Relaxed surfaces of NiGa2O4 (Imma)

Miller indices refer to the conventional cell with roughly a = 5.8 Å, b = 5.9 Å, c = 8.3 Å. A slab's termination, or an adsorbate's site, needn't be the most stable one. Unless it was free, the lattice is the bulk crystal's, which may come from another functional.

A (001) slab (16 Ga, 8 Ni and 32 O atoms), relaxed in r2SCAN+U:
56
Lattice="5.7902 0 0 0 5.9091 0 0 0 30.5013" pbc="T T F"
O 1.314 4.484 6.791
O 4.477 4.484 6.791
Ga 2.895 4.484 7.454
Ga 0 4.484 7.988
O 2.895 0.009 8.941
O 2.895 3.05 8.941
Ni 1.498 1.53 9.043
Ni 4.292 1.53 9.043
O 0 0.14 9.14
O 0 2.92 9.14
Ga 2.895 4.483 10.158
Ga 0 0.063 11.088
O 1.383 1.53 11.092
O 4.407 1.53 11.092
Ga 0 2.997 11.087
O 1.334 4.484 11.159
O 4.456 4.484 11.159
Ga 2.895 1.53 12.225
O 0 0.027 13.063
O 0 3.034 13.063
Ni 1.433 4.485 13.196
Ni 4.358 4.485 13.196
O 2.895 0.01 13.294
O 2.895 3.051 13.293
Ga 0 1.53 14.147
O 1.533 4.485 15.249
O 4.258 4.485 15.249
Ga 2.895 0.054 15.251
O 1.533 1.531 15.253
O 4.258 1.531 15.253
Ga 2.895 3.008 15.251
Ga 0 4.485 16.355
O 2.895 0.097 17.208
O 2.895 2.965 17.208
Ni 1.433 1.531 17.305
Ni 4.357 1.531 17.305
O 0 0.08 17.439
O 0 2.982 17.439
Ga 2.895 4.486 18.277
O 1.334 1.531 19.343
O 4.456 1.531 19.343
Ga 0 0.043 19.414
Ga 0 3.019 19.414
O 1.383 4.486 19.409
O 4.407 4.486 19.409
Ga 2.895 1.531 20.343
O 0 3.096 21.361
O 0 5.876 21.362
Ni 1.498 4.486 21.458
Ni 4.292 4.486 21.458
O 2.895 0.097 21.56
O 2.895 2.965 21.56
Ga 0 1.531 22.515
Ga 2.895 1.532 23.046
O 1.314 1.532 23.711
O 4.477 1.532 23.711

A (001) slab (16 Ga, 8 Ni and 32 O atoms, net moment 2 μB), relaxed in r2SCAN+U with the first 21 atoms held:
56
Lattice="5.7902 0 0 0 5.9091 0 0 0 29.4006" pbc="T T F"
Ga 2.895 1.477 12.219
O 0 2.994 13.078
O 0 5.87 13.078
Ni 1.448 4.432 13.187
Ni 4.343 4.432 13.187
O 2.895 2.994 13.295
O 2.895 5.87 13.295
Ga 0 1.477 14.154
O 1.533 4.432 15.246
O 4.257 4.432 15.246
Ga 2.895 0 15.251
O 1.533 1.477 15.255
O 4.257 1.477 15.255
Ga 2.895 2.955 15.251
Ga 0 4.432 16.347
O 2.895 0.039 17.207
O 2.895 2.915 17.207
Ni 1.448 1.477 17.315
Ni 4.343 1.477 17.315
O 0 0.039 17.423
O 0 2.915 17.423
O 1.744 1.477 7.009
O 4.046 1.477 7.009
O 1.584 4.432 6.962
O 4.206 4.432 6.962
Ga 2.895 3.035 7.162
Ga 2.895 5.829 7.162
Ga 0 4.432 7.991
Ni 1.45 1.477 9.035
Ni 4.34 1.477 9.035
O 0 0.031 9.123
O 2.895 0.032 9.074
O 0 2.924 9.123
O 2.895 2.923 9.074
Ga 2.895 4.432 10.122
Ga 0 0.003 11.105
O 1.354 1.477 11.112
O 4.436 1.477 11.112
Ga 0 2.951 11.105
O 1.34 4.432 11.153
O 4.45 4.432 11.153
Ga 2.895 4.432 18.28
Ga 0 0 19.365
O 1.342 1.477 19.397
O 4.448 1.477 19.397
Ga 0 2.955 19.365
O 1.356 4.432 19.378
O 4.434 4.432 19.378
Ga 2.895 1.477 20.533
O 0 3.067 21.363
Ni 1.542 4.432 21.402
Ni 4.248 4.432 21.402
O 0 5.797 21.363
O 2.895 3.003 21.551
O 2.895 5.86 21.551
Ga 0 1.477 22.289

A (110) slab (24 Ga, 12 Ni and 48 O atoms), relaxed in r2SCAN+U:
84
Lattice="8.2565 0 0 0 8.273 0 0 0 26.387" pbc="T T F"
O 1.909 1.942 7.913
O 6.366 2.179 7.913
Ga 2.37 3.673 7.885
O 0.425 4.045 7.867
O 2.263 6.193 7.914
Ni 6.155 4.115 7.989
O 5.975 6.006 8.012
O 4.1 8.217 8.002
O 4.097 4.197 8.052
Ni 2.108 8.236 8.054
O 0.135 0.14 8.171
Ga 8.205 2.014 8.153
Ga 4.179 6.349 8.161
Ga 5.256 1.036 8.919
Ga 0.992 5.423 9.022
O 2.184 4.091 9.936
Ga 8.232 0.005 10.049
O 6.133 4.136 10.038
Ni 6.179 6.208 10.031
O 0.04 2.034 10.116
Ni 2.085 1.98 10.11
O 4.142 2.126 10.122
Ga 4.197 4.119 10.114
O 4.13 6.096 10.122
O 1.984 8.25 10.098
O 6.284 8.263 10.099
O 8.202 6.291 10.191
Ga 7.174 3.088 11.162
Ga 3.048 7.199 11.17
Ga 4.151 2.012 12.137
O 2.187 2.052 12.125
O 4.129 4.021 12.094
Ni 2.066 4.079 12.128
O 6.299 6.19 12.127
Ni 6.197 8.24 12.138
O 8.253 8.171 12.099
O 4.144 0.019 12.225
O 6.095 2.007 12.216
O 0.022 4.166 12.231
O 1.951 6.101 12.187
Ga 8.249 6.175 12.184
Ga 1.097 0.964 13.188
Ga 5.226 5.115 13.196
O 4.15 1.913 14.153
Ga 0.023 4.067 14.247
O 1.966 4.072 14.169
O 0.016 6.06 14.159
Ni 2.069 6.113 14.247
Ga 4.12 8.178 14.201
O 6.079 8.251 14.197
Ni 6.194 2 14.257
O 0 2.058 14.29
O 6.315 4.027 14.26
O 4.125 6.181 14.285
O 2.171 8.162 14.257
Ga 3.046 2.991 15.222
Ga 7.176 7.153 15.214
O 4.074 8.061 16.193
O 2.005 1.943 16.347
Ga 0.068 1.96 16.27
O 0.014 3.953 16.262
O 4.168 4.045 16.269
Ni 6.213 4.099 16.274
O 2.156 6.089 16.285
Ga 4.103 6.075 16.335
O 6.112 6.103 16.286
O 0.001 8.256 16.262
O 6.312 1.988 16.448
Ni 2.05 8.144 16.354
Ga 5.12 0.656 17.362
Ga 1.128 5.044 17.465
Ga 4.077 4.065 18.232
O 4.263 5.939 18.213
Ga 0.05 8.002 18.224
O 8.225 1.882 18.332
Ni 6.236 6.116 18.33
O 1.846 0.073 18.373
Ni 2.025 1.964 18.395
O 8.227 6.135 18.382
O 4.553 2.034 18.518
Ga 6.497 2.407 18.5
O 2.237 3.9 18.471
O 6.037 4.138 18.472
O 6.391 8.159 18.47

A (211) slab (40 Ga, 20 Ni and 80 O atoms), relaxed in r2SCAN+U with the first 48 atoms held:
140
Lattice="10.1531 0 0 -3.2751 11.2199 0 0 0 26.3556" pbc="T T F"
Ga 1.638 0.366 11.378
Ga 0 5.976 11.378
O 2.501 2.096 11.926
O 1.613 5.028 11.95
O 0.863 7.706 11.926
O -0.024 10.638 11.95
O 6.866 4.921 12.014
O 5.228 10.531 12.014
O 7.577 2.184 12.073
O 5.94 7.794 12.073
Ga 5.108 4.401 12.328
Ga 3.471 10.011 12.328
Ni 4.176 1.113 12.618
Ni 9.252 1.113 12.618
Ga 8.434 3.918 12.618
Ni 2.538 6.723 12.618
Ni 7.615 6.723 12.618
Ga 6.796 9.528 12.618
Ga 1.606 3.436 12.909
Ga -0.032 9.046 12.909
O 0.774 0.042 13.164
O -0.152 2.916 13.222
O -0.863 5.652 13.164
O -1.789 8.526 13.222
O 5.851 0.131 13.311
O 5.101 2.808 13.287
O 4.213 5.741 13.311
O 3.463 8.418 13.287
Ga 6.714 1.86 13.858
Ga 5.077 7.47 13.858
O 8.327 0.912 14.429
O 7.577 3.59 14.406
O 6.69 6.522 14.429
O 5.94 9.2 14.406
O 3.427 0.805 14.494
O 1.789 6.415 14.494
O 2.501 3.679 14.553
O 0.863 9.288 14.553
Ga 1.669 0.285 14.808
Ga 0.032 5.895 14.808
Ni 4.176 2.607 15.098
Ni 9.252 2.607 15.098
Ga 3.357 5.412 15.098
Ni 2.538 8.217 15.098
Ni 7.615 8.217 15.098
Ga 1.72 11.022 15.098
Ga 6.682 4.93 15.389
Ga 5.045 10.54 15.389
O 2.028 1.868 6.784
O 0.391 7.478 6.784
O 6.9 1.929 7.01
O 5.263 7.539 7.01
O 6.091 4.839 7.256
O 4.453 10.449 7.256
Ni 2.581 3.479 7.554
Ni 0.943 9.089 7.554
Ga 5.339 1.399 7.688
Ni 7.642 3.682 7.686
Ga 3.701 7.009 7.688
Ni 6.004 9.292 7.686
Ga 8.36 0.923 7.775
Ga 6.723 6.533 7.775
Ga 1.417 0.88 8.09
Ga -0.221 6.49 8.09
O 9.255 2.558 8.19
O 3.358 5.289 8.153
O 8.419 5.52 8.167
O 7.617 8.168 8.19
O 1.72 10.899 8.153
O 6.782 11.13 8.167
O 4.251 2.728 8.326
O 2.613 8.338 8.326
Ga 5.123 4.441 8.844
Ga 3.486 10.051 8.844
O 1.752 3.371 9.398
O 0.114 8.981 9.398
O 7.489 0.585 9.514
O 6.716 3.487 9.494
O 5.851 6.195 9.514
O 5.078 9.097 9.494
O 2.502 0.7 9.597
O 0.865 6.31 9.597
Ga -0.056 2.914 9.813
Ga -1.694 8.524 9.813
Ni 2.503 5.178 10.093
Ni 7.597 5.214 10.142
Ni 0.865 10.788 10.093
Ni 5.959 10.824 10.142
Ga 3.342 2.433 10.194
Ga 1.704 8.043 10.194
Ga 6.669 1.939 10.514
Ga 5.031 7.549 10.514
O 4.2 4.142 10.626
O 2.562 9.752 10.626
O 4.904 1.379 10.669
O 3.266 6.989 10.669
O 0.024 1.304 10.751
O -0.875 4.263 10.793
O -1.613 6.914 10.751
O -2.512 9.873 10.793
O 5.84 1.555 15.622
O 0.831 1.66 15.65
O 4.203 7.165 15.622
O -0.806 7.27 15.65
O 0.013 4.313 15.721
O 4.911 4.406 15.678
O -1.624 9.923 15.721
O 3.273 10.016 15.678
Ga 1.563 3.274 16.396
Ga -0.075 8.884 16.396
O 2.497 5.048 16.87
O 0.86 10.658 16.87
O 3.304 2.438 16.959
O 7.584 5.175 16.959
O 1.666 8.048 16.959
O 5.946 10.785 16.959
O 8.48 2.33 17.065
O 6.843 7.94 17.065
Ga 6.7 1.906 17.374
Ga 5.062 7.516 17.374
Ga 3.024 0.738 17.519
Ni -0.897 4.165 17.534
Ga 1.387 6.348 17.519
Ni -2.534 9.775 17.534
Ni 4.205 4.152 17.576
Ni 2.568 9.762 17.576
O 0.678 3.063 18.044
O -0.96 8.673 18.044
Ga -0.113 1.391 18.082
Ga -1.751 7.001 18.082
O 1.476 0.287 18.19
O 6.523 0.276 18.215
O -0.162 5.897 18.19
O 4.886 5.886 18.215
O 5.871 3.303 18.297
O 4.234 8.913 18.297
Ga 6.517 5.038 18.566
Ga 4.879 10.648 18.566
O 9.196 0.545 19.469
O 7.559 6.155 19.469

A (121) slab (40 Ga, 20 Ni and 80 O atoms), relaxed in r2SCAN+U:
140
Lattice="10.0844 0 0 3.4353 11.1719 0 0 0 26.5171" pbc="T T F"
Ni 4.376 3.272 7.232
O 5.186 1.591 7.53
O 7.075 6.923 7.489
O 7.729 9.941 7.475
O 5.976 4.159 7.598
O 11.082 4.174 7.618
O 10.339 1.411 7.733
O 12.123 7.049 7.724
O 12.757 9.791 7.676
Ga 9.473 4.646 8.237
Ga 8.012 8.311 8.157
Ga 11.12 10.187 8.231
Ga 6.652 2.509 8.314
Ni 2.551 5.301 8.251
Ga 3.398 8.119 8.334
Ni 4.313 10.817 8.252
Ga 1.572 2.495 8.355
Ga 4.303 0.22 8.51
Ga 6.082 5.821 8.507
O 8.335 3.323 8.77
O 3.267 3.424 8.751
O 9.959 8.907 8.756
O 5.002 9.002 8.761
O 2.536 0.768 8.914
O 7.503 0.752 8.853
O 4.276 6.265 8.899
O 9.324 6.257 8.971
Ni 9.287 1.624 9.443
Ni 10.997 7.255 9.415
O 5.952 2.635 10.117
O 1.853 5.52 10.14
O 7.629 8.236 10.074
O 3.554 11.119 10.148
O 0.899 2.643 10.176
O 6.902 5.485 10.189
O 2.619 8.21 10.168
O 8.611 11.118 10.179
Ga 4.169 3.164 10.434
Ga 5.837 8.757 10.384
Ga 1.722 0.882 10.749
Ga 3.451 6.474 10.729
Ga 8.467 6.501 10.71
Ni 9.301 9.265 10.707
Ga 6.742 0.9 10.781
Ni 7.621 3.682 10.76
Ga 12.763 9.809 11.134
Ga 11.04 4.247 11.154
O 8.349 1.859 11.288
O 10.061 7.466 11.279
O 3.309 1.839 11.38
O 4.215 4.747 11.411
O 9.25 4.738 11.424
O 5.025 7.411 11.378
O 5.926 10.343 11.411
O 10.963 10.333 11.379
Ni 4.237 0.11 11.98
Ni 5.965 5.698 11.977
O 0.936 1.064 12.602
O 5.969 1.058 12.614
O 6.877 3.977 12.638
O 2.651 6.641 12.594
O 7.694 6.651 12.586
O 8.601 9.574 12.629
O 1.839 3.949 12.741
O 3.552 9.535 12.735
Ga 9.24 1.599 12.922
Ga 10.953 7.184 12.888
Ni 2.578 2.13 13.266
Ga 3.435 4.921 13.258
Ga 8.477 4.921 13.258
Ni 4.292 7.712 13.25
Ga 5.153 10.507 13.258
Ga 10.195 10.507 13.258
Ga 6.001 2.659 13.629
Ga 7.714 8.243 13.595
O 3.318 0.308 13.781
O 5.031 5.894 13.775
O 8.354 0.269 13.888
O 4.219 3.201 13.923
O 9.261 3.191 13.93
O 10.078 5.865 13.879
O 5.934 8.779 13.915
O 10.985 8.784 13.903
Ni 10.989 4.144 14.54
Ni 12.717 9.733 14.536
O 1.845 2.431 15.138
O 2.655 5.095 15.106
O 7.704 5.105 15.093
O 3.561 8.003 15.137
O 4.379 10.671 15.106
O 9.427 10.681 15.137
O 6.893 2.376 15.238
O 8.606 7.984 15.229
Ga 4.191 0.033 15.382
Ga 5.915 5.595 15.362
Ga 10.212 8.942 15.736
Ni 7.654 0.577 15.809
Ga 8.488 3.342 15.807
Ga 3.419 3.369 15.788
Ni 9.333 6.161 15.757
Ga 5.148 8.96 15.768
Ga 1.033 1.086 16.132
Ga 2.701 6.678 16.083
O 4.251 1.632 16.348
O 10.052 4.357 16.328
O 5.971 7.199 16.341
O 11.778 9.896 16.338
O 9.325 1.606 16.442
O 5.016 4.322 16.377
O 11.002 7.207 16.399
O 6.751 9.895 16.369
Ni 5.957 2.588 17.102
Ni 7.667 8.219 17.074
O 7.631 3.586 17.545
O 2.593 3.578 17.618
O 4.334 9.074 17.603
O 8.62 6.519 17.746
O 9.451 9.09 17.664
O 1.868 0.841 17.755
O 6.995 0.936 17.761
O 3.603 6.418 17.766
Ga 10.873 4.022 18.009
Ga 12.652 9.623 18.006
Ga 3.472 1.723 18.182
Ga 5.298 7.348 18.162
Ga 10.302 7.333 18.202
Ni 4.319 4.542 18.266
Ga 7.482 5.197 18.279
Ni 5.992 10.197 18.264
Ga 9.27 10.828 18.286
Ga 8.943 1.532 18.36
O 4.198 0.051 18.841
O 4.831 2.793 18.793
O 6.616 8.431 18.783
O 5.872 5.668 18.899
O 10.978 5.684 18.918
O 9.879 2.919 19.027
O 11.769 8.252 18.987
O 12.66 11.074 19.042
Ni 2.494 6.57 19.285
